Relaxed structures: amorphous SiO2/HfO2 with an oxide layer of 75% Al and 25% Yb

Each slab has the added oxide between SiO2 below and HfO2 above. Learned potentials melted, quenched and relaxed it. DFT then relaxed only its middle, for up to 12 steps.

A slab (Al6Hf24O108Si24Yb2), relaxed in r2SCAN:
164
Lattice="10.5 0 0 0 10.5 0 0 0 29" pbc="T T F"
O 8.34 2.939 5.361
O 9.342 5.638 5.6
O 2.795 9.296 5.791
O 4.373 0.968 5.949
O 0.24 7.899 5.924
O 0.444 3.66 5.959
Si 9.357 4.074 6.047
O 2.63 5.498 6.065
O 7.881 7.636 6.321
O 5.598 9.187 6.371
O 5.832 3.13 6.489
Si 9.432 7.019 6.468
Si 4.148 9.952 6.496
O 2.979 3.093 6.565
Si 1.805 4.212 6.69
O 5.072 6.774 6.658
Si 1.552 8.604 6.663
Si 4.413 2.364 6.797
Si 7.42 2.819 6.769
Si 6.339 7.835 6.935
Si 3.541 6.37 7.113
O 8.438 3.956 7.445
O 2.469 7.542 7.528
O 0.802 9.751 7.527
O 7.462 1.465 7.702
O 9.897 6.681 8.008
O 1.189 4.68 8.147
O 3.784 10.035 8.089
O 4.423 2.023 8.385
O 3.766 5.393 8.388
O 6.7 7.83 8.513
Si 0.62 0.262 8.766
O 9.77 1.144 8.753
O 1.883 1.278 8.767
Si 3.447 0.871 8.95
Si 0.252 5.694 9.008
Si 8.202 1.289 9.157
O 7.819 5.652 9.334
O 7.963 2.736 9.846
Si 6.93 6.909 9.828
O 7.566 0.016 9.914
O 9.965 4.542 9.874
Si 8.382 4.292 10.028
Si 4.134 5.55 9.984
O 0.829 6.665 10.129
O 5.664 6.006 10.341
O 0.623 10.041 10.272
O 3.752 1.225 10.523
O 3.438 6.931 10.508
O 5.263 9.039 10.493
O 3.875 4.092 10.671
O 7.489 8.016 10.919
Si 6.755 9.533 10.976
Si 4.097 8.221 11.299
O 2.909 9.308 11.27
Si 3.646 2.604 11.412
O 7.908 4.496 11.574
Si 1.377 9.546 11.627
Si 0.758 6.591 11.734
O 2.227 2.588 12.16
O 1.855 5.52 12.248
O 0.793 8.142 12.217
O 6.607 10.406 12.317
O 4.894 2.527 12.477
O 9.868 6.158 12.45
Si 8.945 4.857 12.779
O 4.579 7.761 12.754
O 1.324 0.007 12.97
O 9.897 3.596 13.055
Al 5.947 1.238 13.261
Yb 5.861 4.373 13.516
Hf 0.972 2.457 13.713
O 7.066 2.552 13.723
Si 2.318 5.356 13.81
O 7.771 5.43 13.757
O 3.966 5.4 13.973
O 1.849 6.798 14.411
O 1.737 4.046 14.534
Si 1.892 10.059 14.537
Hf 4.258 7.397 14.692
O 3.235 9.197 14.662
O 5.206 0.776 14.764
Al 0.208 7.516 14.872
O 9.966 1.845 14.951
O 8.854 7.771 15.027
O 1.825 1.051 15.19
O 6.146 7.147 15.162
O 0.674 9.183 15.223
Hf 8.192 2.622 15.369
Al 7.732 6.136 15.44
O 7.791 0.457 15.621
O 6.209 4.555 15.593
O 8.927 4.505 15.727
Al 8.187 9.245 15.826
O 0.235 6.43 16.275
Hf 5.796 0.531 16.556
Yb 0.175 1.1 16.86
O 6.726 2.386 16.884
O 6.693 9.12 16.892
Al 5.586 3.762 17.021
O 3.986 6.905 17
O 4.19 2.721 17.205
O 8.357 6.389 17.239
O 9.291 9.435 17.287
O 9.167 2.571 17.357
Hf 10.141 4.547 17.365
O 4.346 9.711 17.411
O 1.138 3.214 17.483
Al 5.136 8.122 17.749
Hf 10.32 7.646 17.79
O 1.688 0.779 18.229
O 1.56 8.336 18.351
O 6.364 4.373 18.514
Hf 2.797 2.622 18.572
O 0.763 5.882 18.553
O 6.617 0.67 18.655
Hf 2.717 6.36 18.683
Hf 7.787 2.374 18.783
Hf 7.812 9.57 18.806
Hf 2.902 9.844 18.816
Hf 7.438 5.997 18.931
O 6.465 7.78 18.92
O 3.432 4.536 19.146
O 8.97 4.454 19.171
O 9.037 0.844 19.302
O 3.91 7.945 19.316
O 9.056 7.85 19.346
O 3.878 1.027 19.387
O 2.63 2.684 20.921
O 7.882 2.683 20.911
O 2.631 6.183 20.922
O 7.883 6.183 20.911
O 2.63 9.685 20.922
O 7.881 9.685 20.912
O 5.156 2.679 21.117
O 10.409 2.681 21.112
O 5.157 6.178 21.115
O 10.41 6.181 21.11
O 5.156 9.679 21.117
O 10.408 9.679 21.113
Hf 4.043 0.93 21.409
Hf 9.295 0.93 21.397
Hf 4.043 4.429 21.408
Hf 9.295 4.43 21.396
Hf 4.044 7.929 21.407
Hf 9.296 7.929 21.396
Hf 1.378 2.679 22.504
Hf 6.632 2.678 22.498
Hf 1.378 6.179 22.504
Hf 6.632 6.178 22.497
Hf 1.378 9.678 22.504
Hf 6.632 9.678 22.499
O 0.232 0.929 22.924
O 2.672 0.933 22.881
O 5.485 0.928 22.93
O 7.925 0.932 22.869
O 0.231 4.431 22.926
O 2.672 4.429 22.88
O 5.485 4.429 22.929
O 7.925 4.431 22.867
O 0.231 7.928 22.926
O 2.673 7.932 22.878
O 5.485 7.928 22.929
O 7.924 7.931 22.866

A slab (Al6Hf24O108Si24Yb2), relaxed in r2SCAN:
164
Lattice="10.5 0 0 0 10.5 0 0 0 29" pbc="T T F"
O 6.88 1.986 5.488
O 9.453 3.037 5.477
O 0.9 5.006 5.581
O 8.8 5.603 5.702
O 7.811 8.13 5.723
O 8.746 0.333 5.861
O 3.539 5.602 5.879
O 6.226 5.941 5.981
O 4.389 0.881 6.14
Si 8.409 1.913 6.064
Si 9.922 4.499 6.097
O 1.839 7.519 6.091
O 4.967 3.49 6.186
Si 2.026 5.938 6.345
Si 7.684 6.596 6.324
Si 5.539 1.998 6.41
O 10.185 8.838 6.41
O 2.057 10.131 6.392
Si 4.941 5.082 6.497
Si 8.664 9.329 6.471
Si 1.22 8.806 6.834
Si 3.386 0.126 7.181
O 8.416 2.32 7.635
O 10.035 4.465 7.726
O 1.813 5.718 7.946
O 7.998 6.759 7.938
O 3.985 9.291 7.867
O 5.978 1.661 7.956
O 8.048 9.364 7.991
O 4.933 5.23 8.101
O 3.024 1.074 8.425
O 1.68 3.224 8.523
O 1.264 8.725 8.456
Si 0.859 4.606 8.64
O 5.887 7.891 8.65
Si 7.259 2.281 8.75
Si 7.469 8.053 8.79
Si 4.512 8.521 9.168
O 10.307 0.132 9.336
Si 2.881 2.396 9.313
O 6.806 3.713 9.359
Si 5.328 4.412 9.423
O 4.214 3.267 9.458
Si 0.811 9.426 9.808
O 7.781 1.206 9.891
O 3.662 7.382 9.895
O 9.875 2.527 10.14
O 0.185 4.966 10.087
O 4.56 9.81 10.237
Si 9.351 1.023 10.291
O 7.729 8.013 10.39
O 5.24 5.418 10.693
O 2.043 9.808 10.743
O 2.85 1.686 10.778
O 10.461 8.563 10.905
Si 9.988 3.833 11.034
O 2.637 5.319 11.036
Si 3.403 0.127 11.084
Si 3.904 6.285 11.056
O 9.645 0.424 11.805
O 8.741 4.201 11.932
Si 7.433 7.903 12
O 0.722 3.537 12.072
Si 9.96 9.377 12.22
Al 1.596 5.088 12.337
O 3.955 6.935 12.536
O 3.784 0.189 12.621
O 6.18 8.71 12.576
O 7.518 6.444 12.655
O 8.648 8.69 12.744
O 0.254 6.209 12.809
Hf 8.757 5.262 13.619
O 0.444 9.027 13.557
Al 0.908 3.072 13.786
O 2.248 4.275 13.777
Si 0.501 7.37 13.957
O 1.428 1.478 14.149
Si 3.669 7.111 14.125
Yb 3.824 1.419 14.233
Al 6.035 9.078 14.248
O 2.038 7.127 14.325
O 4.76 3.312 14.471
O 10.014 3.778 14.496
O 4.38 8.469 14.63
O 9.683 6.99 14.889
O 5.492 0.102 14.976
O 7.584 4.614 15.046
O 4.233 5.921 15.003
Al 3.47 4.398 15.068
Hf 0.803 0.095 15.483
O 9.415 0.677 15.463
Al 6.153 3.667 15.47
O 7.455 8.913 15.478
O 7.066 2.167 15.601
O 2.873 0.922 16.114
O 2.031 9.039 16.096
Yb 8.979 2.996 16.2
Al 8.707 7.793 16.235
Hf 7.286 0.402 16.375
O 2.684 3.65 16.366
Hf 4.118 9.626 16.446
O 5.555 4.081 17.045
O 4.968 8.075 17.226
O 10.118 8.412 17.212
O 5.572 0.36 17.45
O 0.188 3.531 17.409
O 0.665 0.566 17.503
Hf 1.938 2.305 17.501
O 8.129 6.948 17.65
O 8.418 1.375 17.757
Hf 1.557 8.739 18.043
O 8.093 4.074 18.372
O 3.227 9.827 18.362
O 2.589 7.237 18.653
Hf 6.161 4.181 18.826
O 3.129 2.057 18.939
Hf 9.644 0.534 19.067
Hf 9.88 4.179 19.116
Hf 4.486 7.661 19.067
Hf 9.162 7.807 19.077
O 8.3 9.557 19.089
Hf 4.593 0.734 19.19
O 10.398 6.037 19.53
O 5.76 2.388 19.61
O 5.565 5.971 19.55
O 0.321 9.308 19.583
O 0.1 2.333 19.652
O 5.379 9.376 19.724
O 4.236 0.664 21.259
O 9.485 0.661 21.255
O 4.235 4.161 21.259
O 9.484 4.156 21.251
O 4.235 7.661 21.258
O 9.482 7.66 21.251
O 1.515 0.66 21.45
O 1.515 4.163 21.446
O 6.765 0.666 21.453
O 6.763 4.163 21.453
O 1.514 7.661 21.451
O 6.764 7.664 21.458
Hf 0.4 2.41 21.732
Hf 5.649 2.414 21.742
Hf 0.402 5.91 21.733
Hf 5.652 5.913 21.743
Hf 0.402 9.411 21.735
Hf 5.653 9.415 21.741
Hf 2.987 0.661 22.842
Hf 8.239 0.663 22.842
Hf 2.986 4.161 22.842
Hf 8.24 4.161 22.84
Hf 2.988 7.66 22.843
Hf 8.242 7.661 22.843
O 4.285 2.411 23.219
O 9.537 2.412 23.211
O 4.286 5.912 23.218
O 9.538 5.909 23.208
O 4.286 9.411 23.215
O 9.538 9.406 23.211
O 1.843 2.413 23.258
O 7.094 2.414 23.267
O 1.843 5.911 23.264
O 7.096 5.912 23.269
O 1.843 9.412 23.265
O 7.096 9.417 23.268

A slab (Al6Hf24O108Si24Yb2), relaxed in r2SCAN:
164
Lattice="10.5 0 0 0 10.5 0 0 0 29" pbc="T T F"
O 8.882 0.385 5.177
O 0.942 1.291 5.271
O 3.593 0.827 5.404
O 0.524 9.231 5.4
O 6.196 0.616 5.49
O 0.556 6.672 5.632
Si 10.387 0.167 5.757
O 2.601 3.229 5.913
Si 7.65 1.052 6.023
Si 2.325 1.642 6.014
O 7.774 2.646 5.97
O 9.667 4.363 6.129
O 2.803 8.039 6.136
O 5.389 7.23 6.319
Si 1.197 8.036 6.253
Si 4.857 0.524 6.388
O 7.023 5.058 6.393
Si 8.195 3.984 6.75
O 4.294 5.002 6.724
Si 0.125 5.529 6.698
Si 5.708 5.776 6.981
Si 4.173 8.086 6.997
Si 2.924 4.26 7.128
O 4.696 9.592 7.089
O 10.269 0.291 7.368
O 1.544 5.079 7.358
O 7.701 0.554 7.575
O 2.305 1.253 7.617
O 4.858 1.587 7.646
O 9.619 6.216 7.792
O 0.794 8.129 7.85
O 8.339 3.732 8.346
O 8.791 8.791 8.272
Si 8.999 10.402 8.278
Si 3.509 1.893 8.523
O 3.242 3.494 8.533
O 3.883 7.493 8.491
Si 9.894 7.629 8.528
O 5.988 5.991 8.569
Si 4.907 6.752 9.534
O 8.949 0.219 9.889
Si 8.655 3.675 9.913
O 3.588 1.376 10.011
O 10.136 7.479 10.093
O 10.107 3.166 10.369
O 5.827 7.732 10.45
O 7.495 2.702 10.496
O 8.559 5.202 10.55
O 3.985 5.904 10.531
Si 8.741 10.165 11.403
Si 0.199 7.965 11.507
Al 2.704 6.095 11.622
Al 4.056 1.391 11.657
O 7.604 9.037 11.733
O 1.723 7.597 11.771
O 10.175 9.471 11.813
O 5.768 1.229 11.908
Si 7.116 2.069 11.932
Al 0.43 3.443 11.856
O 1.437 4.905 11.884
Si 6.532 7.826 11.887
Si 8.762 5.766 12.036
O 8.316 0.917 12.395
O 7.352 6.49 12.38
O 3.018 0.238 12.508
O 0.845 1.877 12.549
O 9.882 6.916 12.508
O 3.666 2.869 12.594
O 9.519 4.544 12.919
O 7.23 3.241 13.007
O 5.36 7.983 13.024
Si 1.754 0.772 13.298
O 3.246 6.265 13.375
Yb 0.961 5.871 13.868
Si 3.099 3.082 14.038
Si 4.377 7.225 14.072
O 0.973 10.097 14.139
O 1.696 3.904 14.242
Al 8.273 3.87 14.248
O 2.354 1.663 14.67
O 9.513 2.64 14.707
O 8.282 5.566 15.009
Yb 8.19 0.976 15.149
O 3.552 8.255 15.072
O 4.057 3.725 15.151
O 5.286 6.423 15.19
O 7.168 2.895 15.464
O 0.246 7.513 15.505
Hf 0.633 2.89 15.733
O 0.242 4.826 15.847
Hf 0.691 9.425 15.912
O 7.365 9.59 15.877
Al 9.701 6.182 16.249
O 10.207 0.701 16.31
Hf 6.876 6.084 16.385
Hf 3.832 4.2 17.017
O 8.447 7.277 16.98
Hf 3.933 7.96 16.984
O 2.367 9.552 17.119
O 2.227 2.784 17.198
O 2.927 6.138 17.215
O 7.794 1.196 17.297
O 8.185 4.571 17.28
Si 6.67 9.267 17.277
O 5.113 9.95 17.297
O 4.887 2.327 17.359
Hf 6.831 2.988 17.366
O 5.681 4.788 17.415
O 5.942 7.741 17.36
Al 4.099 0.823 17.548
O 10.272 9.433 18.046
O 10.214 2.699 18.074
O 10.365 6.117 18.064
Hf 9.366 0.816 18.446
O 7.601 9.367 18.681
Hf 9.241 7.762 18.816
Hf 9.266 4.419 18.935
O 3.259 0.815 19.043
Hf 1.825 6.1 19.02
O 3.311 7.987 19
Hf 1.662 2.655 19.132
O 3.256 4.304 19.066
Hf 1.714 9.555 19.145
O 7.762 2.852 19.234
O 0.758 0.835 19.446
O 8.039 6.152 19.382
O 0.777 4.418 19.635
O 0.791 7.798 19.613
O 5.22 2.62 20.366
O 5.225 6.137 20.353
O 5.239 9.643 20.368
O 8.678 0.738 20.646
O 8.687 8.108 20.793
Hf 4.279 0.883 20.935
O 2.754 2.584 20.929
O 8.679 4.337 20.887
Hf 4.28 4.384 20.899
O 2.763 6.152 20.894
Hf 4.287 7.882 20.905
O 2.758 9.629 20.935
Hf 7.166 2.634 21.177
Hf 7.165 6.137 21.176
Hf 7.166 9.635 21.18
O 6.276 0.884 21.802
O 0.251 2.625 21.833
O 6.277 4.385 21.795
O 0.25 6.13 21.836
O 6.275 7.885 21.803
O 0.25 9.629 21.845
Hf 9.688 0.883 22.549
Hf 9.689 4.383 22.536
Hf 9.688 7.883 22.545
O 3.328 0.881 22.722
O 3.33 4.385 22.721
O 3.332 7.883 22.733
Hf 2.001 2.63 22.769
Hf 2.002 6.131 22.771
Hf 2.003 9.629 22.775
O 8.473 2.632 22.896
O 8.472 6.127 22.892
O 8.471 9.629 22.902
O 0.962 0.883 23.618
O 0.963 4.378 23.609
O 0.961 7.877 23.616

A slab (Al6Hf24O108Si24Yb2), relaxed in r2SCAN:
164
Lattice="10.5 0 0 0 10.5 0 0 0 29" pbc="T T F"
O 8.595 2.858 5.381
O 10.207 0.818 5.645
O 0.786 3.398 5.557
O 5.875 2.416 5.702
O 2.65 5.409 5.72
O 3.262 2.797 5.856
O 3.583 8.041 5.929
O 1.741 9.798 5.921
Si 10.053 2.413 5.983
O 4.184 0.282 6.141
Si 7.246 3.088 6.282
Si 2.167 3.931 6.261
O 9.866 8.601 6.34
Si 4.482 1.883 6.386
O 5.073 6.066 6.493
Si 3.532 6.531 6.533
O 7.477 7.368 6.531
Si 3.209 9.513 6.517
Si 0.245 10.005 6.455
O 7.181 4.684 6.565
Si 6.567 6.095 7.068
Si 8.673 8.107 7.364
O 10.048 2.59 7.593
O 7.49 2.323 7.691
O 2.063 4.099 7.895
O 4.572 2.184 7.976
O 0.291 10.341 8.046
O 2.935 6.519 8.054
O 3.147 9.309 8.119
O 8.343 9.506 8.158
Si 8.811 2.454 8.613
O 8.938 7.068 8.633
O 6.499 6.269 8.689
Si 2.335 5.307 8.966
Si 9.527 10.202 9.055
O 8.986 1.13 9.501
Si 4.339 1.667 9.47
Si 3.618 9.346 9.619
O 4.631 0.103 9.742
O 8.906 3.64 9.734
Si 7.678 6.807 9.67
O 2.77 1.864 9.872
O 1.09 5.539 9.936
O 3.604 4.979 10.02
O 4.499 8.109 10.096
O 9.715 9.282 10.364
O 5.339 2.41 10.521
O 2.289 9.318 10.511
O 7.006 8.01 10.556
O 7.996 5.766 10.808
Si 8.748 4.391 11.189
Si 5.568 7.949 11.29
Si 2.188 1.942 11.394
O 1.389 3.308 11.477
Si 1.119 4.898 11.456
Si 3.921 5.376 11.574
O 1.364 0.684 11.925
O 10.104 4.997 11.93
O 5.021 6.527 11.902
Si 9.557 9.431 11.983
Si 1.82 9.627 12.023
Si 4.933 2.537 12.077
O 2.419 5.591 12.208
O 7.901 3.667 12.306
O 4.751 4.16 12.339
O 9.14 0.403 12.424
O 3.496 1.894 12.355
O 0.513 8.839 12.494
O 5.532 9.022 12.533
O 8.522 8.538 12.886
O 3.009 9.205 13.014
O 5.92 2.07 13.244
Si 4.439 9.273 13.737
Yb 6.591 4.325 13.754
O 7.136 6.303 14.227
Yb 8.247 10.472 14.235
Al 8.32 7.561 14.317
O 4.569 0.137 14.572
O 4.583 7.967 14.794
Al 5.621 1.605 14.95
O 9.752 7.22 15.149
O 7.306 8.742 15.245
O 4.96 5.261 15.254
O 10.011 10.083 15.283
O 1.623 1.618 15.419
Al 5.865 6.786 15.354
O 6.749 3.111 15.453
O 2.39 9.308 15.729
O 6.889 0.663 15.787
O 4.32 2.331 15.904
O 1.87 6.77 15.933
Al 3.252 7.823 15.998
Hf 0.489 8.381 16.009
Al 0.158 1.024 16.116
Hf 3.028 0.695 16.347
Al 4.487 4.032 16.407
O 9.259 1.9 16.578
O 6.416 7.086 17.015
Hf 6.745 9.492 17.144
Hf 7.501 2.341 17.163
O 4.755 10.01 17.323
O 0.955 0.152 17.447
O 3.224 4.436 17.583
O 3.699 7.395 17.595
O 5.709 4.108 17.735
O 0.473 4.556 17.657
Hf 1.801 5.956 17.929
O 0.488 7.675 17.86
O 8.321 8.867 18.209
O 6.724 0.847 18.287
O 3.115 1.412 18.321
O 8.187 3.862 18.32
Hf 7.005 5.638 18.268
Hf 4.819 0.606 19.183
O 8.595 6.157 19.226
Hf 1.419 0.605 19.284
Hf 9.957 4.27 19.258
Hf 4.315 4.357 19.338
Hf 9.652 7.911 19.314
Hf 3.95 8.005 19.461
O 3.086 6.035 19.607
O 2.984 9.7 19.57
O 5.691 5.866 19.727
O 0.524 2.456 19.758
O 5.194 2.529 19.828
O 0.491 5.973 19.814
O 5.586 9.242 19.751
O 0.328 9.5 19.881
O 9.636 0.718 21.445
O 4.381 4.216 21.449
O 9.63 4.218 21.446
O 9.633 7.71 21.449
O 4.385 0.713 21.451
O 4.384 7.716 21.452
O 1.661 0.711 21.647
O 6.913 0.713 21.638
O 6.909 4.213 21.639
O 1.661 7.706 21.65
O 6.91 7.713 21.64
O 1.659 4.213 21.651
Hf 0.546 2.462 21.933
Hf 5.795 2.462 21.93
Hf 0.544 5.96 21.939
Hf 5.794 5.962 21.929
Hf 0.548 9.46 21.932
Hf 5.794 9.463 21.933
Hf 3.132 0.71 23.036
Hf 8.382 0.713 23.028
Hf 3.133 4.21 23.037
Hf 8.379 4.212 23.03
Hf 3.132 7.709 23.039
Hf 8.38 7.711 23.031
O 4.425 2.462 23.402
O 9.673 2.465 23.401
O 4.428 5.962 23.405
O 9.674 5.961 23.41
O 4.426 9.465 23.408
O 9.674 9.465 23.399
O 1.984 2.461 23.463
O 7.232 2.462 23.456
O 1.985 5.96 23.469
O 7.233 5.963 23.454
O 1.983 9.459 23.462
O 7.233 9.463 23.457

A slab (Al6Hf24O108Si24Yb2), relaxed in r2SCAN:
164
Lattice="10.5 0 0 0 10.5 0 0 0 28" pbc="T T F"
O 2.804 2.815 5.071
O 8.186 3.61 5.052
O 5.684 2.677 5.218
O 4.209 0.537 5.281
O 9.304 6.249 5.308
O 7.726 0.898 5.436
O 0.268 4.088 5.391
O 0.856 7.983 5.493
Si 4.201 2.12 5.644
Si 7.235 2.443 5.726
Si 9.264 4.665 5.725
O 8.827 8.846 5.735
O 6.186 9.282 5.714
O 3.549 8.567 5.801
Si 1.425 3.113 5.962
Si 9.853 7.605 6.044
Si 4.667 9.713 6.102
Si 7.643 9.903 6.127
O 0.707 1.694 6.356
Si 2.077 8.446 6.477
O 1.689 9.894 7.081
O 4.124 2.274 7.249
O 7.365 2.613 7.349
O 1.978 3.761 7.347
O 8.797 4.752 7.28
Si 0.971 0.713 7.639
O 2.145 7.383 7.709
O 10.065 7.369 7.671
O 4.688 10.034 7.691
O 7.71 10.076 7.738
Si 2.926 2.761 8.216
Si 7.881 3.848 8.266
O 10.11 0.345 8.402
O 1.993 1.491 8.646
Si 8.586 0.882 8.68
Si 0.854 7.152 8.674
O 8.857 2.614 8.966
O 7.098 4.97 9.053
Si 4.751 10.021 9.327
O 0.918 5.679 9.429
O 3.472 3.401 9.576
O 5.402 0.988 9.704
O 0.497 8.163 9.912
O 5.472 8.737 9.97
O 7.908 0.652 10.133
O 3.266 10.093 10.052
O 5.016 5.276 10.474
Si 6.597 4.745 10.584
Si 6.6 1.492 10.66
O 6.703 3.131 10.662
Si 3.871 4.199 10.903
Si 1.106 5.195 10.976
O 0.545 3.688 11.333
O 2.656 5.12 11.408
Yb 5.599 7.368 11.517
Si 0.55 8.105 11.529
Si 2.717 10.378 11.549
O 2.047 1.396 11.632
O 7.139 5.815 11.613
O 0.68 6.488 11.904
O 1.606 9.236 11.912
O 6.395 1.154 12.18
Si 0.851 2.314 12.199
O 4.407 3.393 12.164
O 10.106 1.253 12.409
O 9.882 8.42 12.657
O 3.793 10.187 12.706
O 3.913 7.376 12.949
O 6.18 8.743 13.046
Al 6.489 10.434 13.302
Al 4.489 8.954 13.739
Si 9.374 1.337 13.839
O 1.004 2.82 13.759
Al 4.607 3.343 13.855
O 8.095 0.239 14.018
O 8.822 2.819 13.998
Si 9.932 7.59 14.048
O 9.013 6.279 14.051
O 3.332 2.519 14.639
O 5.932 2.515 14.628
Yb 3.058 6.509 14.627
O 5.35 10.496 14.664
O 4.541 4.897 14.8
O 0.849 7.486 14.912
Al 7.517 3.068 15.011
Si 1.923 3.09 15.066
O 10.045 0.76 15.251
O 9.147 8.462 15.271
O 4.18 8.196 15.352
O 7.202 4.679 15.488
Al 8.028 6.204 15.452
O 1.593 4.65 15.55
Al 8.526 10.077 15.621
Hf 5.616 1.115 16.243
O 7.481 2.091 16.501
O 1.708 2.338 16.527
O 6.766 6.861 16.544
Hf 5.459 4.755 16.641
O 6.947 9.863 16.579
O 9.278 6.224 16.795
Hf 0.048 8.169 16.918
O 4.64 2.913 17.04
O 4.222 6.323 17.018
Hf 5.273 8.268 17.03
O 9.767 3.009 17.181
O 9.358 9.975 17.217
O 4.416 10.158 17.151
Hf 0.223 1.117 17.321
Hf 0.258 4.766 17.26
O 1.377 9.622 17.307
O 1.271 6.728 17.593
O 6.97 4.613 18.178
Hf 3.087 2.821 18.425
Hf 8.056 2.809 18.409
O 1.761 4.428 18.492
Hf 7.996 6.448 18.49
Hf 2.963 10.118 18.515
Hf 2.945 6.192 18.556
Hf 7.817 9.97 18.574
O 1.684 1.249 18.705
O 6.85 1.17 18.688
O 6.748 8.199 18.696
O 9.441 7.994 18.803
O 3.857 8.163 18.789
O 9.418 1.202 18.964
O 4.198 4.618 18.967
O 9.448 4.835 18.963
O 4.131 1.208 19.061
O 3.001 2.91 20.589
O 8.251 2.918 20.592
O 3.006 6.416 20.588
O 8.254 6.414 20.594
O 3.004 9.921 20.593
O 8.255 9.915 20.593
O 0.279 2.916 20.789
O 5.529 2.913 20.786
O 0.282 6.414 20.782
O 5.532 6.416 20.79
O 0.281 9.914 20.791
O 5.534 9.915 20.784
Hf 4.415 1.163 21.077
Hf 9.667 1.164 21.077
Hf 4.418 4.664 21.072
Hf 9.665 4.665 21.077
Hf 4.419 8.166 21.074
Hf 9.668 8.164 21.077
Hf 1.753 2.913 22.176
Hf 7 2.913 22.177
Hf 1.754 6.413 22.172
Hf 7.004 6.414 22.18
Hf 1.753 9.914 22.178
Hf 7.002 9.914 22.176
O 8.294 1.167 22.548
O 3.048 4.663 22.542
O 3.047 8.166 22.544
O 8.298 8.164 22.55
O 0.605 1.165 22.604
O 3.046 1.166 22.552
O 5.853 1.164 22.603
O 0.606 4.667 22.602
O 5.855 4.664 22.601
O 8.297 4.666 22.552
O 0.607 8.162 22.603
O 5.856 8.168 22.605

A slab (Al6Hf24O108Si24Yb2), relaxed in r2SCAN:
164
Lattice="10.5 0 0 0 10.5 0 0 0 29" pbc="T T F"
O 7.322 1.73 5.488
O 6.641 9.567 5.568
O 9.236 10.458 5.597
O 0.609 8.67 5.713
O 7.77 4.581 5.806
O 7.495 7.1 5.754
Si 7.697 0.242 6.04
O 1.306 0.767 5.957
O 10.034 6.24 6.019
O 2.22 6.694 6.213
O 4.83 7.526 6.156
Si 6.352 8.117 6.3
Si 0.179 10.134 6.251
O 3.028 2.708 6.427
Si 7.357 3.101 6.395
Si 8.454 5.959 6.396
O 4.219 4.967 6.516
Si 0.727 7.261 6.514
Si 3.73 6.478 6.78
O 5.844 3.1 7.012
Si 1.938 1.7 7.129
Si 4.263 3.494 7.183
O 8.655 2.882 7.323
O 7.672 0.173 7.674
O 0.671 2.4 7.929
O 6.643 8.289 7.883
O 0.143 10.117 7.882
O 8.443 6.073 8.029
O 0.541 7.594 8.114
O 2.887 0.908 8.215
O 3.634 6.554 8.378
Si 9.725 2.888 8.511
Si 7.491 9.409 8.683
O 3.903 3.24 8.775
Si 0.024 8.908 8.962
O 10.012 4.357 9.145
O 8.921 8.848 9.227
Si 3.679 1.757 9.343
O 5.12 1.115 9.489
Si 8.922 5.542 9.49
O 9.349 1.851 9.668
Si 3.812 6.294 9.985
O 6.76 9.816 10.082
O 7.535 5.123 10.292
O 5.365 6.542 10.348
O 0.921 9.185 10.255
O 9.741 6.554 10.446
O 2.89 7.434 10.611
Si 6.124 0.678 10.666
O 3.355 4.856 10.72
O 2.96 2.042 10.825
O 7.26 1.754 11.035
Si 8.851 1.982 11.196
Si 6.525 5.933 11.325
Si 1.979 8.531 11.312
Si 2.799 3.597 11.578
O 9.11 3.486 11.778
O 1.237 3.86 11.838
O 5.143 0.629 11.972
O 9.898 1.029 12.02
O 2.893 9.645 12.013
O 7.498 7.032 12.055
Hf 9.428 7.057 12.331
O 1.007 7.744 12.374
O 5.718 5.183 12.518
Al 3.243 0.786 12.553
Si 10.361 3.945 12.706
O 3.519 3.097 12.958
O 10.155 5.46 13.233
O 7.712 0.474 13.341
O 1.693 1.1 13.446
Si 0.077 1.284 13.475
Al 5.977 0.537 13.569
O 3.538 7.077 13.67
O 10.403 2.864 13.91
Al 4.852 5.851 13.87
O 6.003 9.338 14.128
O 4.08 0.553 14.188
O 9.681 8 14.166
O 6.035 2.236 14.382
Hf 1.183 7.441 14.411
Hf 4.183 8.772 14.508
O 10.127 0.332 14.703
Yb 8.232 9.646 14.71
O 5.937 6.889 14.799
Hf 4.096 2.759 14.914
O 2.068 9.07 14.902
O 4.22 4.761 15.17
O 1.921 6.219 15.728
Yb 1.538 0.422 15.84
Si 6.708 2.051 15.878
O 6.859 0.419 16.084
O 8.145 2.641 16.177
O 8.009 5.919 16.226
Si 6.689 6.836 16.208
O 2.949 2.033 16.337
O 4.165 8.245 16.398
O 5.392 2.592 16.72
Hf 3.473 6 16.86
O 7.051 8.318 16.924
O 5.595 6.216 17.29
O 0.047 0.847 17.376
O 10.46 6.99 17.431
O 10.417 3.795 17.617
O 4.6 0.171 17.764
Hf 9.196 5.493 17.757
O 2.168 9.827 17.793
Hf 9.052 2.201 17.918
Al 3.74 9.004 17.943
Hf 6.501 10.076 17.888
Al 4.067 1.89 17.964
O 2.77 4.644 18.081
O 2.932 7.383 18.432
O 7.845 0.75 18.572
O 7.878 3.786 18.631
O 2.462 1.929 18.92
Hf 1.337 3.688 19.047
O 8.129 6.577 19.003
Hf 1.016 7.34 19.013
Hf 1.044 0.375 19.053
Hf 6.29 6.95 19.113
O 5.285 8.748 19.172
O 5.164 2.367 19.373
Al 6.312 3.697 19.416
O 10.416 2.075 19.613
O 5.429 5.269 19.63
O 0.245 5.494 19.567
O 0.185 9.055 19.588
O 1.238 0.237 21.219
O 6.487 0.237 21.209
O 1.236 3.735 21.216
O 6.485 3.74 21.209
O 1.238 7.241 21.215
O 6.486 7.237 21.207
O 3.959 0.241 21.402
O 9.212 0.238 21.409
O 3.955 3.738 21.401
O 9.21 3.739 21.409
O 3.96 7.239 21.409
O 9.208 7.241 21.404
Hf 5.075 1.99 21.688
Hf 10.327 1.989 21.701
Hf 5.073 5.488 21.691
Hf 10.323 5.491 21.694
Hf 5.076 8.99 21.689
Hf 10.328 8.989 21.7
Hf 2.494 0.238 22.8
Hf 7.739 0.237 22.795
Hf 2.489 3.737 22.799
Hf 7.736 3.738 22.795
Hf 2.489 7.238 22.799
Hf 7.736 7.238 22.794
O 1.195 1.99 23.177
O 3.639 1.988 23.218
O 6.443 1.991 23.162
O 8.884 1.988 23.222
O 1.192 5.492 23.167
O 3.634 5.484 23.219
O 6.439 5.489 23.166
O 8.882 5.491 23.218
O 1.197 8.987 23.174
O 3.64 8.992 23.218
O 6.444 8.989 23.163
O 8.885 8.986 23.222
